Relaxed crystal structures

TiFeCo (Imma), relaxed in r2SCAN:
{"group": "Imma", "cell": {"a": 4.832, "b": 4.815, "c": 6.674}, "sites": [["Ti", "4e", 0, 0.25, 0.6231], ["Fe", "4a", 0, 0, 0], ["Co", "4c", 0.25, 0.25, 0.25]]}

TiFeSi (Ima2), relaxed in BEEF-vdW:
{"group": "Ima2", "cell": {"a": 6.918, "b": 10.756, "c": 6.278}, "sites": [["Ti", "4b", 0.25, 0.1959, 0.0463], ["Ti", "4b", 0.25, 0.5035, 0.1627], ["Ti", "4b", 0.25, 0.7751, 0.014], ["Fe", "8c", 0.0342, 0.1236, 0.3697], ["Fe", "4a", 0, 0, -0.0015], ["Si", "8c", 0.0083, 0.3323, 0.2425], ["Si", "4b", 0.25, 0.9701, 0.255]]}

TiNiGe (Pnma), relaxed in BEEF-vdW:
{"group": "Pnma", "cell": {"a": 6.262, "b": 3.759, "c": 7.199}, "sites": [["Ti", "4c", 0.0268, 0.25, 0.1868], ["Ni", "4c", 0.1392, 0.25, 0.5599], ["Ge", "4c", 0.7556, 0.25, 0.6214]]}
